Relaxed surfaces of MgAgInSe3 (C2221)

Miller indices refer to the conventional cell with roughly a = 6.0 Å, b = 17.8 Å, c = 6.0 Å. A slab's termination, or an adsorbate's site, needn't be the most stable one. Unless it was free, the lattice is the bulk crystal's, which may come from another functional.

A (130) slab (6 Ag, 6 In, 6 Mg and 18 Se atoms), relaxed in r2SCAN+rVV10:
36
Lattice="6.0481 0 0 0 12.6876 0 0 0 25.1359" pbc="T T F"
Se 2.99 7.695 6.718
Se 3.096 3.316 7.154
Se 3.034 11.857 7.333
Ag 1.99 5.592 7.798
In 1.904 9.615 7.85
Mg 1.845 1.318 7.979
Ag 4.048 7.58 9.08
In 4.444 3.467 9.309
Se 5.931 5.595 9.366
Mg 4.569 11.769 9.387
Se 5.881 1.264 9.473
Se 5.985 9.614 9.49
Ag 1.533 1.11 11.509
Se 2.978 3.331 11.489
In 1.405 5.405 11.466
Se 2.901 7.548 11.473
Se 3.037 11.636 11.473
Mg 1.409 9.639 11.619
Mg 4.433 7.439 13.517
Se 6.002 1.058 13.647
Ag 4.557 3.28 13.627
Se 0.013 5.441 13.663
Se 5.925 9.529 13.662
In 4.429 11.672 13.67
Se 2.961 7.463 15.645
Se 2.857 3.125 15.663
Mg 1.545 5.308 15.749
In 1.42 0.923 15.827
Se 2.907 11.482 15.77
Ag 1.024 9.497 16.056
Mg 4.869 3.072 17.157
In 4.928 7.462 17.286
Ag 5.014 11.485 17.338
Se 0.01 5.22 17.803
Se 0.072 1.073 17.982
Se 6.014 9.382 18.417

A (130) slab (6 Ag, 6 In, 6 Mg and 18 Se atoms), relaxed in r2SCAN+rVV10:
36
Lattice="6.0481 0 0 0 12.6876 0 0 0 25.1038" pbc="T T F"
Se 5.813 1.166 6.854
Se 0.23 9.763 7.053
Se 0.008 5.347 7.256
Mg 4.86 11.666 7.72
In 4.845 3.208 7.944
Ag 5.011 7.721 7.858
Ag 1.199 1.03 9.02
Mg 1.412 9.63 9.25
In 1.495 5.448 9.371
Se 2.964 11.722 9.41
Se 2.807 3.171 9.477
Se 2.959 7.553 9.458
Se 5.988 1.07 11.412
Se 5.958 9.554 11.398
Se 6.045 5.374 11.506
Mg 4.504 7.443 11.508
Ag 4.472 3.252 11.565
In 4.44 11.659 11.559
In 1.416 1.028 13.545
Ag 1.448 9.436 13.539
Mg 1.48 5.245 13.596
Se 3.021 7.314 13.597
Se 2.934 3.133 13.705
Se 2.963 11.617 13.692
Se 5.983 5.134 15.645
Se 5.831 9.517 15.627
Se 5.988 0.966 15.693
In 4.519 7.24 15.732
Mg 4.436 3.057 15.854
Ag 4.223 11.657 16.084
Ag 1.987 4.967 17.245
In 1.821 9.479 17.16
Mg 1.836 1.022 17.384
Se 3.032 7.34 17.847
Se 3.254 2.924 18.051
Se 2.789 11.521 18.25

A (101) slab (10 Ag, 10 In, 10 Mg and 30 Se atoms), relaxed in r2SCAN+rVV10:
60
Lattice="8.5853 0 0 0 17.5995 0 0 0 23.1285" pbc="T T F"
Se 7.576 8.82 6.671
Se 3.201 14.506 6.746
Se 7.409 2.994 7.191
Se 3.252 2.952 7.259
Se 3.257 8.905 7.285
Se 7.543 14.662 7.307
Mg 1.185 13.48 7.734
Mg 5.269 13.574 7.714
In 0.983 7.84 7.798
Ag 1.002 1.874 7.932
Ag 5.599 7.759 7.882
In 5.358 1.767 7.966
Ag 7.51 9.865 9.051
Ag 3.177 15.546 9.095
Mg 7.513 4.333 9.357
Mg 3.173 4.36 9.37
Se 1.034 5.805 9.353
Se 5.467 11.683 9.404
Se 5.355 5.743 9.487
In 3.292 10.289 9.465
Se 1.053 11.618 9.467
In 7.537 16.068 9.481
Se 5.256 17.339 9.519
Se 1.168 17.399 9.479
Se 7.478 8.799 11.503
Se 3.224 14.5 11.54
In 1.065 1.356 11.564
Ag 5.358 1.484 11.564
Se 3.137 2.95 11.566
Se 7.579 2.95 11.562
Ag 1.065 7.26 11.564
In 5.358 7.285 11.564
Se 3.237 8.799 11.625
Mg 1.065 13.081 11.564
Mg 5.358 13.059 11.564
Se 7.492 14.5 11.589
Se 5.36 5.743 13.641
In 3.178 16.068 13.648
Se 5.46 17.339 13.609
In 7.423 10.289 13.664
Se 1.078 11.618 13.662
Se 5.249 11.683 13.725
Se 0.962 17.399 13.65
Mg 3.203 4.333 13.771
Mg 7.543 4.36 13.758
Se 1.097 5.805 13.775
Ag 7.538 15.546 14.034
Ag 3.206 9.865 14.077
In 5.358 1.767 15.162
Ag 1.129 1.874 15.197
Ag 5.117 7.759 15.247
In 1.148 7.84 15.33
Mg 0.946 13.48 15.395
Mg 5.447 13.574 15.415
Se 7.459 8.905 15.843
Se 3.172 14.662 15.821
Se 3.306 2.994 15.938
Se 7.464 2.952 15.87
Se 7.515 14.506 16.383
Se 3.14 8.82 16.458

A (021) slab (6 Ag, 6 In, 6 Mg and 18 Se atoms), relaxed in r2SCAN+rVV10 with the first 14 atoms held:
36
Lattice="6.0933 0 0 -3.0467 10.6778 0 0 0 28.8514" pbc="T T F"
Se 1.559 6.459 11.683
Ag 0 8.515 12.184
Se 4.551 0 12.533
Ag 3.047 2.163 12.881
Se 4.605 4.219 13.383
Mg 3.047 6.22 13.762
Se -1.559 8.247 14.284
In 3.047 10.349 14.593
Se 1.543 1.713 15.025
In 0 3.754 15.456
Se 1.488 5.857 15.766
Mg 0 7.883 16.288
Se 1.559 9.885 16.667
Ag 3.047 1.263 17.169
Se 1.968 7.239 7.186
Ag 0.098 5.934 8.062
Se 4.666 0.67 8.25
Ag 0.463 8.965 8.398
Mg 3.334 2.487 9.239
Se 4.455 4.759 9.371
In 2.939 6.925 9.519
Se -1.526 8.897 10.058
In 6.021 0.247 10.375
Se 1.398 2.385 10.808
Mg 0.007 4.481 11.331
Se 4.578 3.429 17.522
Ag 2.772 5.348 18.018
Se -1.546 7.457 18.299
Mg 3.091 9.56 18.734
Se 1.381 0.971 19.187
In -0.121 3.093 19.739
In 0.434 7.115 19.864
Se 1.637 4.959 20.342
Mg 3.412 0.712 20.639
Se 1.612 9.153 20.81
Se 4.403 2.711 21.647
